Relaxed surfaces of Ti12Fe12N5 (F-43m)

Miller indices refer to the conventional cell with roughly a = 11.2 Å. A slab's termination, or an adsorbate's site, needn't be the most stable one. Unless it was free, the lattice is the bulk crystal's, which may come from another functional.

A (111) slab (24 Fe, 10 N and 24 Ti atoms, net moment 43.7 μB), relaxed in r2SCAN with the first 22 atoms held:
58
Lattice="7.9162 0 0 -3.9581 6.8556 0 0 0 26.1187" pbc="T T F"
N 0 0 11.106
Ti -1.504 3.702 11.494
Ti 1.504 3.702 11.494
Ti 0 6.307 11.494
Fe 3.958 2.285 11.918
N 0 2.368 11.943
N -1.907 5.672 11.943
N 1.907 5.672 11.943
Ti 1.469 0.848 12.305
Ti 6.447 0.848 12.305
Ti 3.958 5.16 12.305
Fe 3.958 0.803 13.814
Fe 2.674 3.026 13.814
Fe 5.242 3.026 13.814
Ti 0 2.834 13.949
Ti -1.504 5.439 13.949
Ti 1.504 5.439 13.949
Fe 0 0 14.402
Fe 1.982 1.144 15.144
Fe 5.934 1.144 15.144
N 0 4.57 15.057
Fe 3.958 4.567 15.144
Fe 0 3.102 7.318
Fe -1.272 5.305 7.318
Fe 1.272 5.305 7.318
Ti 1.564 0.903 7.645
Ti 6.352 0.903 7.645
Ti 3.958 5.049 7.645
Fe 3.958 2.285 7.828
N 0 0 8.515
Fe -1.968 3.434 8.647
Fe 1.968 3.434 8.647
Fe 0 6.843 8.647
Fe 0 4.57 9.438
Ti 0 1.714 9.937
Ti -2.474 5.999 9.937
Ti 2.474 5.999 9.937
Fe 2.702 1.56 9.987
Fe 5.214 1.56 9.987
Fe 3.958 3.735 9.987
Fe 3.958 2.285 15.935
Ti -1.488 3.711 16.295
Ti 1.488 3.711 16.295
Ti 0 6.288 16.295
Fe 0 1.469 16.548
Fe -2.686 6.121 16.548
Fe 2.686 6.121 16.548
N 0 4.57 17.557
Ti 2.481 1.433 17.913
Ti 5.435 1.433 17.913
Ti 3.958 3.99 17.913
Fe 0 0 18.402
N 3.958 0.117 18.483
N 2.08 3.37 18.483
N 5.836 3.37 18.483
Ti 0 2.884 18.591
Ti -1.46 5.414 18.591
Ti 1.46 5.414 18.591

A (110) slab (36 Fe, 15 N and 36 Ti atoms, net moment 64.6 μB), relaxed in r2SCAN with the first 29 atoms held:
87
Lattice="7.9162 0 0 0 11.1952 0 0 0 25.3074" pbc="T T F"
Ti 0 0.672 11.308
Fe 2.674 0.908 11.308
Fe 5.242 0.908 11.308
Ti 3.958 3.52 11.308
N 1.907 4.147 11.308
N 6.009 4.147 11.308
Ti 0 4.925 11.308
N 3.958 5.598 11.308
Fe 1.267 7.501 11.308
Fe 6.649 7.501 11.308
Ti 3.958 7.675 11.308
Fe 1.982 9.798 11.308
Fe 5.934 9.798 11.308
Fe 0 9.292 12.575
Fe 3.958 10.288 12.592
Ti 1.504 2.799 12.812
Ti 6.413 2.799 12.812
Ti 2.489 5.598 12.777
Ti 5.427 5.598 12.777
N 0 1.45 13.215
Fe 3.958 1.397 13.284
Fe 0 6.995 13.29
N 3.958 7.048 13.359
Ti 1.469 0 13.797
Ti 6.447 0 13.797
Ti 2.454 8.396 13.763
Ti 5.462 8.396 13.763
Fe 3.958 3.695 13.999
Fe 0 4.69 13.983
N 0 0.086 7.285
Fe 1.872 4.158 7.327
Fe 6.044 4.158 7.327
Fe 1.222 6.507 7.327
Fe 6.694 6.507 7.327
Fe 2.726 1.898 7.381
Fe 5.19 1.898 7.381
Ti 0 1.982 7.425
Ti 0 9.297 7.381
Ti 3.958 5.971 7.47
N 2.135 9.652 7.51
N 5.781 9.652 7.51
Ti 3.958 10.416 7.489
Fe 3.958 3.739 8.492
Fe 0 4.682 8.612
Ti 1.475 11.19 8.8
Ti 6.441 11.19 8.8
Ti 2.403 8.378 8.932
Ti 5.513 8.378 8.932
N 3.958 7.044 9.176
Fe 3.958 1.401 9.323
Fe 0 7.007 9.296
N 0 1.467 9.41
Ti 1.521 2.8 9.799
Ti 6.395 2.8 9.799
Ti 2.474 5.572 9.856
Ti 5.442 5.572 9.856
Fe 0 9.316 10.012
Fe 3.958 10.278 10.052
Ti 0 2.086 15.207
Ti 3.958 6.258 15.204
N 0 0.001 15.28
Fe 2.695 1.906 15.318
Fe 5.222 1.906 15.318
Fe 1.981 4.197 15.25
Fe 5.936 4.197 15.25
Fe 1.281 6.504 15.292
Fe 6.635 6.504 15.292
Ti 0 9.1 15.288
N 2.053 9.735 15.274
N 5.863 9.735 15.274
Ti 3.958 10.537 15.293
Fe 0 4.683 16.633
Ti 1.433 0.002 16.709
Ti 6.483 0.002 16.709
Fe 3.958 3.713 16.668
Ti 2.498 8.396 16.74
Ti 5.419 8.396 16.74
Fe 3.958 1.346 17.284
N 3.958 6.987 17.315
Fe 0 7.062 17.253
N 0 1.443 17.438
Ti 1.535 2.73 17.496
Ti 6.381 2.73 17.496
Ti 2.406 5.661 17.485
Ti 5.51 5.661 17.485
Fe 3.958 10.316 17.899
Fe 0 9.189 18

A (100) slab (24 Fe, 10 N and 24 Ti atoms, net moment 41.9 μB), relaxed in r2SCAN with the first 22 atoms held:
58
Lattice="7.9162 0 0 0 7.9162 0 0 0 25.2229" pbc="T T F"
Ti 3.958 3.958 10.87
Fe 1.267 3.958 11.045
Fe 6.649 3.958 11.045
N 3.958 1.907 11.497
N 3.958 6.009 11.497
Fe 0 1.976 11.55
Fe 0 5.94 11.55
Fe 1.284 0 12.04
Fe 6.633 0 12.04
Ti 3.958 0 12.275
Ti 2.489 2.489 12.948
Ti 5.427 2.489 12.948
N 3.958 3.958 12.948
Ti 2.489 5.427 12.948
Ti 5.427 5.427 12.948
Ti 0 3.958 13.62
Fe 0 1.284 13.855
Fe 0 6.633 13.855
Fe 1.976 0 14.345
Fe 5.94 0 14.345
N 1.907 3.958 14.398
N 6.009 3.958 14.398
N 0 0 7.002
Ti 1.421 1.434 7.528
Ti 6.495 1.434 7.528
Ti 1.421 6.482 7.528
Ti 6.495 6.482 7.528
Fe 3.958 2.678 8.141
Fe 3.958 5.238 8.141
Ti 3.958 0 8.211
Fe 2.009 3.958 8.701
Fe 5.907 3.958 8.701
N 1.992 0 8.822
N 5.924 0 8.822
Fe 0 2.687 9.167
Fe 0 5.229 9.167
Ti 0 0 9.604
Ti 2.44 1.54 10.187
Ti 5.477 1.54 10.187
Ti 2.44 6.376 10.187
Ti 5.477 6.376 10.187
Fe 3.958 1.271 14.853
Fe 3.958 6.645 14.853
Ti 3.958 3.958 15.006
Ti 1.513 2.437 15.776
Ti 6.404 2.437 15.776
Ti 1.513 5.479 15.776
Ti 6.404 5.479 15.776
Ti 0 0 16.473
Fe 2.69 0 16.58
Fe 5.226 0 16.58
N 0 2.019 17.013
N 0 5.898 17.013
Fe 3.958 2.007 17.143
Fe 3.958 5.909 17.143
Fe 2.741 3.958 17.526
Fe 5.175 3.958 17.526
Ti 0 3.958 17.636
